Relaxed structures: Pnma CaH2(100) on R-3m SrNiF6(10-10)

2 cells of CaH2(100) on 1 of SrNiF6(10-10), with [001] along [0001]; the film is strained by −0.6% and −2.4% in the plane and +0.5% along its normal. The learned potential PET-MAD placed the film on the substrate, for up to three pairs of terminations. DFT then relaxed up to 6 Å on each side of the interface, with the rest of the substrate held and the rest of the film rigid, and the same atoms of each slab alone.

The interface (28 Ca, 54 F, 56 H, 9 Ni and 9 Sr atoms), relaxed in r2SCAN+rVV10:
156
Lattice="6.6016 0 0 0 7.0419 0 0 0 53.76" pbc="T T F"
F 4.314 7.032 7.187
F 6.526 1.197 7.831
F 6.535 5.846 7.843
Ni 5.45 0 8.54
Sr 2.124 0 8.782
F 4.389 1.268 9.261
F 6.538 3.511 9.266
F 4.393 5.772 9.267
F 2.123 2.315 9.808
F 2.119 4.729 9.802
F 6.509 0.005 9.996
Ni 1.083 3.522 10.597
Sr 4.429 3.521 10.693
F 2.215 7.038 11.317
F 0.07 2.296 11.378
F 0.068 4.75 11.373
F 4.356 1.223 11.995
F 2.225 3.526 11.977
F 4.36 5.82 11.999
Ni 3.297 0 12.726
Sr 6.588 0 12.702
F 4.428 3.521 13.337
F 2.228 1.227 13.43
F 2.228 5.815 13.43
F 6.575 2.294 14.046
F 6.575 4.748 14.046
F 4.374 0 14.138
Sr 2.2 3.521 14.754
Ni 5.501 3.521 14.754
F 0.027 0 15.37
F 4.428 2.294 15.463
F 4.428 4.748 15.463
F 2.174 1.227 16.078
F 2.174 5.815 16.078
F 6.575 3.521 16.171
Ni 1.1 0 16.787
Sr 4.401 0 16.787
F 2.228 3.521 17.403
F 0.027 1.227 17.496
F 0.027 5.815 17.496
F 4.374 2.294 18.111
F 4.374 4.748 18.111
F 2.174 0 18.204
Sr 0 3.521 18.82
Ni 3.301 3.521 18.82
F 4.428 0 19.436
F 2.228 2.294 19.529
F 2.228 4.748 19.529
F 6.575 1.227 20.144
F 6.575 5.815 20.144
F 4.392 3.527 20.235
Sr 2.206 7.038 20.841
Ni 5.496 7.041 20.836
F 4.436 1.221 21.579
F 4.422 5.829 21.608
F 6.58 3.486 21.787
F 2.202 2.309 22.206
F 6.591 7.033 22.229
F 2.154 4.762 22.349
Sr 4.354 3.535 22.793
Ni 1.197 3.445 23.118
F 2.09 0.129 23.519
F 0.256 2.202 24.096
F 0.191 4.554 24.123
F 4.312 1.268 24.306
F 4.357 5.431 24.438
F 2.429 3.394 24.522
Sr 6.311 6.887 24.577
Ni 3.137 0.038 24.922
F 1.825 6.17 25.771
Ca 0.999 3.419 26.284
F 4.136 6.958 26.466
H 6.456 1.397 26.637
H 6.431 5.344 26.748
F 2.404 1.854 27.206
Ca 4.538 1.563 27.893
H 2.346 4.715 27.88
Ca 4.559 5.256 27.87
Ca 1.214 6.921 27.887
H 5.625 3.397 28.236
H 5.7 6.929 28.616
H 2.808 3.375 29.052
H 3.104 6.969 29.26
H 3.39 3.155 29.514
H 0.676 1.504 29.723
H 0.605 5.317 29.756
H 4.655 5.073 30.134
H 4.667 1.712 30.165
Ca 6.037 3.396 30.653
Ca 5.913 6.915 30.809
Ca 2.59 5.191 30.92
Ca 2.6 1.552 30.998
H 1.474 3.383 31.457
H 1.412 6.891 31.565
H 4.024 3.379 32.177
H 4.024 6.9 32.177
H 6.356 1.621 32.499
H 6.356 5.142 32.499
H 2.359 1.616 33.178
H 2.359 5.137 33.178
Ca 1.153 3.381 33.748
Ca 1.153 6.902 33.748
Ca 4.453 1.62 33.887
Ca 4.453 5.141 33.887
H 5.66 3.376 34.456
H 5.66 6.897 34.456
H 3.055 3.381 35.135
H 3.055 6.902 35.135
H 0.726 1.622 35.457
H 0.726 5.143 35.457
H 4.72 1.629 36.137
H 4.72 5.151 36.137
Ca 5.926 3.385 36.707
Ca 5.926 6.906 36.707
Ca 2.625 1.623 36.846
Ca 2.625 5.144 36.846
H 1.419 3.389 37.414
H 1.419 6.91 37.414
H 4.024 3.379 38.094
H 4.024 6.9 38.094
H 6.356 1.621 38.416
H 6.356 5.142 38.416
H 2.359 1.616 39.095
H 2.359 5.137 39.095
Ca 1.153 3.381 39.665
Ca 1.153 6.902 39.665
Ca 4.453 1.62 39.804
Ca 4.453 5.141 39.804
H 5.66 3.376 40.373
H 5.66 6.897 40.373
H 3.055 3.381 41.052
H 3.055 6.902 41.052
H 0.726 1.622 41.374
H 0.726 5.143 41.374
H 4.723 1.62 42.029
H 4.723 5.141 42.029
Ca 5.908 3.381 42.635
Ca 5.908 6.902 42.635
Ca 2.639 1.621 42.742
Ca 2.639 5.142 42.742
H 1.41 3.381 43.273
H 1.41 6.902 43.273
H 3.994 3.381 44.001
H 3.994 6.902 44.001
H 6.34 1.617 44.351
H 6.34 5.138 44.351
H 2.308 1.619 44.94
H 2.308 5.14 44.94
Ca 1.184 3.379 45.495
Ca 1.184 6.9 45.495
Ca 4.369 1.619 45.849
Ca 4.369 5.14 45.849
H 5.786 3.375 46.461
H 5.786 6.896 46.461
H 3.099 3.38 46.687
H 3.099 6.901 46.687

The strained slab of Pnma CaH2(100) alone (28 Ca and 56 H atoms), relaxed in r2SCAN+rVV10:
84
Lattice="6.6016 0 0 0 7.0419 0 0 0 33.6" pbc="T T F"
H 6.459 1.645 6.888
H 6.46 5.166 6.888
H 2.552 1.646 7.099
H 2.552 5.167 7.1
Ca 1.138 3.406 7.719
Ca 1.138 6.928 7.719
Ca 4.549 1.646 8.088
Ca 4.549 5.167 8.088
H 5.675 3.406 8.613
H 5.674 6.927 8.613
H 3.099 3.406 9.211
H 3.099 6.928 9.211
H 0.75 1.646 9.559
H 0.75 5.167 9.559
H 4.769 1.646 10.297
H 4.769 5.167 10.297
Ca 5.996 3.407 10.837
Ca 5.996 6.928 10.837
Ca 2.665 1.646 10.954
Ca 2.665 5.167 10.954
H 1.48 3.407 11.537
H 1.481 6.928 11.537
H 4.086 3.406 12.205
H 4.086 6.927 12.205
H 6.419 1.649 12.527
H 6.419 5.17 12.527
H 2.422 1.643 13.206
H 2.422 5.164 13.206
Ca 1.215 3.409 13.777
Ca 1.215 6.93 13.777
Ca 4.515 1.648 13.915
Ca 4.515 5.169 13.915
H 5.722 3.404 14.484
H 5.722 6.925 14.484
H 3.118 3.409 15.163
H 3.118 6.93 15.163
H 0.788 1.65 15.485
H 0.788 5.171 15.485
H 4.782 1.657 16.165
H 4.782 5.178 16.165
Ca 5.989 3.413 16.735
Ca 5.989 6.934 16.735
Ca 2.687 1.651 16.874
Ca 2.687 5.172 16.874
H 1.481 3.417 17.443
H 1.481 6.938 17.443
H 4.086 3.406 18.122
H 4.086 6.927 18.122
H 6.419 1.649 18.444
H 6.419 5.17 18.444
H 2.422 1.643 19.123
H 2.422 5.164 19.123
Ca 1.215 3.409 19.694
Ca 1.215 6.93 19.694
Ca 4.515 1.648 19.832
Ca 4.515 5.169 19.832
H 5.722 3.404 20.401
H 5.722 6.925 20.401
H 3.118 3.409 21.08
H 3.118 6.93 21.08
H 0.788 1.65 21.402
H 0.788 5.171 21.402
H 4.786 1.647 22.057
H 4.786 5.168 22.057
Ca 5.971 3.408 22.663
Ca 5.971 6.929 22.663
Ca 2.701 1.649 22.771
Ca 2.701 5.169 22.771
H 1.472 3.409 23.301
H 1.472 6.93 23.301
H 4.057 3.408 24.029
H 4.057 6.929 24.029
H 6.403 1.645 24.379
H 6.403 5.166 24.379
H 2.371 1.646 24.969
H 2.371 5.167 24.969
Ca 1.247 3.406 25.523
Ca 1.247 6.928 25.523
Ca 4.431 1.646 25.878
Ca 4.431 5.167 25.878
H 5.849 3.403 26.489
H 5.849 6.924 26.489
H 3.162 3.408 26.715
H 3.162 6.929 26.715
